Relaxed structures from a DFT study of SiN adsorbed on Ru(10-15)

They can include metastable forms and reference structures, such as a clean host or a free molecule. Learned potentials proposed many of the starting structures, and made any amorphous part.

A slab (NRu80Si), relaxed in rev-vdW-DF2 with the first 40 atoms held:
82
Lattice="12.5651 0 0 -1.1695 10.7792 0 0 0 22.5" pbc="T T F"
Ru 6.883 0.747 6
Ru 6.591 3.442 6
Ru 6.299 6.136 6
Ru 6.006 8.831 6
Ru 0.308 0.034 6.134
Ru 0.016 2.728 6.134
Ru -0.276 5.423 6.134
Ru -0.569 8.118 6.134
Ru 4.544 1.856 6.804
Ru 4.252 4.551 6.804
Ru 3.96 7.246 6.804
Ru 3.667 9.941 6.804
Ru 10.535 1.143 6.937
Ru 10.242 3.838 6.937
Ru 9.95 6.533 6.937
Ru 9.657 9.227 6.937
Ru 2.498 0.271 7.607
Ru 2.205 2.966 7.607
Ru 1.913 5.661 7.607
Ru 1.621 8.355 7.607
Ru 8.196 2.252 7.741
Ru 7.903 4.947 7.741
Ru 7.611 7.642 7.741
Ru 7.318 10.337 7.741
Ru 0.159 1.381 8.411
Ru -0.134 4.075 8.411
Ru -0.426 6.77 8.411
Ru -0.718 9.465 8.411
Ru 6.149 0.667 8.544
Ru 5.857 3.362 8.544
Ru 5.564 6.057 8.544
Ru 5.272 8.752 8.544
Ru 10.385 2.49 9.214
Ru 10.092 5.185 9.214
Ru 9.8 7.88 9.214
Ru 9.508 10.574 9.214
Ru 3.81 1.777 9.348
Ru 3.518 4.471 9.348
Ru 3.225 7.166 9.348
Ru 2.933 9.861 9.348
Ru 8.329 0.897 10.002
Ru 8.044 3.6 10.015
Ru 7.744 6.301 10.002
Ru 7.472 8.99 10.012
Ru 1.77 0.193 10.115
Ru 1.474 2.881 10.114
Ru 1.18 5.586 10.113
Ru 0.893 8.274 10.115
Ru 6 2.01 10.797
Ru 5.701 4.713 10.799
Ru 5.418 7.413 10.802
Ru 5.123 10.092 10.807
Ru 11.976 1.308 10.956
Ru 11.672 3.993 10.959
Ru 11.395 6.681 10.954
Ru 11.088 9.383 10.951
Ru 3.932 0.423 11.646
Ru 3.629 3.121 11.64
Ru 3.056 8.515 11.643
Ru 9.653 2.352 11.705
Ru 9.35 5.162 11.704
Ru 3.337 5.814 11.651
Ru 9.044 7.792 11.736
Ru 8.751 10.497 11.733
Ru 1.596 1.516 12.333
Ru 1.308 4.232 12.304
Ru 1.009 6.942 12.332
Ru 0.695 9.618 12.325
Ru 7.535 0.798 12.478
Ru 6.946 6.228 12.475
Ru 6.683 8.906 12.479
Ru 7.226 3.513 12.559
Ru 11.328 8.05 13.095
Ru 11.036 10.735 13.095
Ru 5.292 1.924 13.237
Ru 11.914 2.669 13.178
Ru 4.997 4.649 13.239
Ru 11.624 5.338 13.178
Ru 4.725 7.333 13.233
Ru 4.439 10.02 13.24
Si 9.305 3.735 13.667
N 10.896 3.909 14.36

A slab (NRu80Si), relaxed in rev-vdW-DF2 with the first 40 atoms held:
82
Lattice="12.5651 0 0 -1.1695 10.7792 0 0 0 22.5" pbc="T T F"
Ru 6.883 0.747 6
Ru 6.591 3.442 6
Ru 6.299 6.136 6
Ru 6.006 8.831 6
Ru 0.308 0.034 6.134
Ru 0.016 2.728 6.134
Ru -0.276 5.423 6.134
Ru -0.569 8.118 6.134
Ru 4.544 1.856 6.804
Ru 4.252 4.551 6.804
Ru 3.96 7.246 6.804
Ru 3.667 9.941 6.804
Ru 10.535 1.143 6.937
Ru 10.242 3.838 6.937
Ru 9.95 6.533 6.937
Ru 9.657 9.227 6.937
Ru 2.498 0.271 7.607
Ru 2.205 2.966 7.607
Ru 1.913 5.661 7.607
Ru 1.621 8.355 7.607
Ru 8.196 2.252 7.741
Ru 7.903 4.947 7.741
Ru 7.611 7.642 7.741
Ru 7.318 10.337 7.741
Ru 0.159 1.381 8.411
Ru -0.134 4.075 8.411
Ru -0.426 6.77 8.411
Ru -0.718 9.465 8.411
Ru 6.149 0.667 8.544
Ru 5.857 3.362 8.544
Ru 5.564 6.057 8.544
Ru 5.272 8.752 8.544
Ru 10.385 2.49 9.214
Ru 10.092 5.185 9.214
Ru 9.8 7.88 9.214
Ru 9.508 10.574 9.214
Ru 3.81 1.777 9.348
Ru 3.518 4.471 9.348
Ru 3.225 7.166 9.348
Ru 2.933 9.861 9.348
Ru 8.35 0.905 10.01
Ru 8.05 3.599 10.016
Ru 7.763 6.297 10.008
Ru 7.469 8.99 10.008
Ru 1.767 0.188 10.121
Ru 1.461 2.886 10.122
Ru 1.181 5.583 10.121
Ru 0.893 8.276 10.12
Ru 5.998 2.004 10.816
Ru 5.702 4.72 10.817
Ru 5.42 7.4 10.793
Ru 5.129 10.106 10.793
Ru 11.966 1.299 10.922
Ru 11.672 3.99 10.923
Ru 11.383 6.692 10.929
Ru 11.087 9.384 10.933
Ru 3.674 3.125 11.531
Ru 3.927 0.426 11.649
Ru 3.343 5.816 11.65
Ru 9.044 7.797 11.74
Ru 3.052 8.51 11.653
Ru 8.749 10.485 11.749
Ru 9.606 2.408 11.78
Ru 9.319 5.105 11.756
Ru 0.984 6.935 12.329
Ru 0.698 9.605 12.329
Ru 1.576 1.494 12.387
Ru 1.273 4.267 12.387
Ru 7.564 0.819 12.481
Ru 7.313 3.518 12.463
Ru 6.975 6.213 12.479
Ru 6.674 8.905 12.47
Ru 11.793 2.641 13.077
Ru 11.572 5.352 13.071
Ru 11.302 8.044 13.077
Ru 10.998 10.732 13.074
Ru 4.74 7.322 13.225
Ru 4.444 10.034 13.223
Ru 5.266 1.865 13.31
Ru 4.956 4.697 13.31
Si 2.782 3.028 13.822
N 4.449 3.208 14.479
